Relaxed crystal structures

Zr6Bi2P (P-62m), relaxed in r2SCAN:
{"group": "P-62m", "cell": {"a": 7.712, "c": 3.865}, "sites": [["Zr", "3f", 0.2378, 0, 0], ["Zr", "3g", 0.6253, 0, 0.5], ["Bi", "2c", "1/3", "2/3", 0], ["P", "1b", 0, 0, 0.5]]}

Zr3B4P (P-6m2), relaxed in r2SCAN:
{"group": "P-6m2", "cell": {"a": 3.265, "c": 10.586}, "sites": [["Zr", "1a", 0, 0, 0], ["Zr", "2g", 0, 0, 0.3281], ["B", "2h", "1/3", "2/3", 0.1644], ["B", "2i", "2/3", "1/3", 0.1674], ["P", "1d", "1/3", "2/3", 0.5]]}

Zr2AsP (P63/mmc), relaxed in r2SCAN:
{"group": "P6_3/mmc", "cell": {"a": 3.758, "c": 12.733}, "sites": [["Zr", "4f", "1/3", "2/3", 0.1118], ["P", "2a", 0, 0, 0], ["As", "2d", "1/3", "2/3", 0.75]]}

Zr2BP (P63/mmc), relaxed in PBEsol:
{"group": "P6_3/mmc", "cell": {"a": 3.489, "c": 12.366}, "sites": [["Zr", "4f", "1/3", "2/3", 0.1102], ["B", "2a", 0, 0, 0], ["P", "2d", "1/3", "2/3", 0.75]]}

Zr4SiP3 (P-6m2), relaxed in PBEsol:
{"group": "P-6m2", "cell": {"a": 3.665, "c": 12.699}, "sites": [["Si", "1e", "2/3", "1/3", 0], ["Zr", "2h", "1/3", "2/3", 0.1381], ["P", "2g", 0, 0, 0.2521], ["Zr", "2i", "2/3", "1/3", 0.3691], ["P", "1d", "1/3", "2/3", 0.5]]}

Zr4AsP3 (P-6m2), relaxed in r2SCAN:
{"group": "P-6m2", "cell": {"a": 3.734, "c": 12.647}, "sites": [["As", "1e", "2/3", "1/3", 0], ["Zr", "2h", "1/3", "2/3", 0.1397], ["P", "2g", 0, 0, 0.2529], ["Zr", "2i", "2/3", "1/3", 0.3672], ["P", "1d", "1/3", "2/3", 0.5]]}

Zr4P3Te (P-6m2), relaxed in r2SCAN:
{"group": "P-6m2", "cell": {"a": 3.786, "c": 12.941}, "sites": [["Te", "1e", "2/3", "1/3", 0], ["Zr", "2h", "1/3", "2/3", 0.1577], ["P", "2g", 0, 0, 0.2622], ["Zr", "2i", "2/3", "1/3", 0.3711], ["P", "1d", "1/3", "2/3", 0.5]]}
